Relaxed point defects in Sr7Nb6O21 (R-3)

Each is one defect in a periodic cell, named by the atoms that it adds and removes. Nearby atoms may have rearranged, and its site needn't be the most stable one. Unless it was free, the lattice is the bulk crystal's, which may come from another functional.

One interstitial H atom (HNb18O63Sr21), relaxed in PBEsol with the lattice free:
103
Lattice="-8.4934 -4.8994 0.0123 -0.0073 -9.7862 0.017 -0.0097 -3.29 16.0668" pbc="T T T"
O -7.162 -12.295 0.093
O -2.92 -9.858 0.078
O -4.327 -7.401 0.084
O -5.741 -4.963 0.063
O -0.112 -4.967 0.079
O -1.495 -2.499 0.078
Nb -5.654 -13.063 1.156
Nb -8.494 -8.172 1.166
Nb -2.823 -8.17 1.156
O -5.68 -11.345 2.21
O -6.926 -8.873 2.227
O -1.238 -8.855 2.204
O -8.494 -6.452 2.207
O -2.839 -6.456 2.214
O -4.066 -3.957 2.205
O -6.918 -13.939 2.431
Sr -2.838 -11.42 2.387
O -4.107 -9.045 2.42
Sr -5.659 -6.544 2.435
Sr -8.49 -11.404 2.458
O -1.294 -4.096 2.451
Nb -8.435 -14.663 3.481
Nb -5.637 -9.796 3.507
Nb -2.82 -4.895 3.5
O -1.608 -10.42 4.442
O -4.428 -5.573 4.443
O -7.223 -10.458 4.492
O -8.301 -13.024 4.558
O -4.378 -10.858 4.561
O -5.486 -8.149 4.558
O -7.223 -5.942 4.58
O -1.534 -5.929 4.556
O -2.734 -3.274 4.655
Sr -5.653 -13.049 4.914
Sr -8.446 -8.205 4.869
Sr -2.84 -8.117 4.854
Nb -2.711 -11.343 5.827
Nb -8.495 -11.444 5.979
Nb -5.652 -6.529 5.96
O -1.182 -2.093 6.724
O -6.901 -11.955 6.805
O -3.185 -9.799 6.757
O -1.24 -7.658 6.795
O -6.881 -7.639 6.814
O -4.046 -7.027 6.763
O -5.956 -4.874 6.78
O -0.33 -4.886 6.771
O -4.029 -12.449 6.984
Sr -8.459 -14.684 7.349
Sr -5.692 -9.799 7.324
Sr -2.817 -4.903 7.36
H -4.012 -11.869 7.817
Sr -8.456 -8.156 8.725
Sr -2.808 -8.191 8.711
Sr -5.796 -13.18 8.87
O -4.396 -11.045 9.167
O -7.22 -15.776 9.286
O -8.203 -13.084 9.304
O -7.267 -10.328 9.322
O -1.592 -10.345 9.313
O -5.279 -8.209 9.282
O -1.614 -6.029 9.268
O -4.411 -5.436 9.334
O -2.396 -3.304 9.289
Nb -2.815 -11.48 10.138
Nb -5.656 -6.585 10.117
Nb -0.044 -6.539 10.112
Sr -5.679 -9.856 11.183
Sr -0.02 -9.822 11.214
Sr -2.849 -4.942 11.218
O -7.009 -7.609 11.444
O -4.181 -12.479 11.464
O -3.142 -9.869 11.547
O -1.347 -7.578 11.483
O -5.957 -14.773 11.596
O -7.042 -12.092 11.574
O -1.394 -12.062 11.612
O -4.226 -7.182 11.604
O -0.296 -4.989 11.583
Nb -5.671 -13.095 12.582
Nb -8.487 -8.203 12.576
Nb -2.838 -8.206 12.568
Sr -8.503 -11.472 13.636
Sr -2.853 -11.456 13.642
Sr -5.669 -6.573 13.635
O -4.264 -13.976 13.731
O -7.093 -9.087 13.728
O -1.44 -9.101 13.715
O -8.292 -16.357 13.763
O -5.477 -11.463 13.752
O -2.641 -6.574 13.754
O -7.06 -13.753 13.92
O -4.217 -8.881 13.905
O -1.388 -3.969 13.895
Nb -5.677 -9.846 14.93
Nb -0.018 -9.84 14.928
Nb -2.838 -4.946 14.91
O -7.163 -10.722 15.937
O -1.507 -10.716 15.923
O -4.328 -5.811 15.922
Sr -5.669 -13.078 16.074
Sr -8.494 -8.19 16.052
Sr -2.838 -8.192 16.057
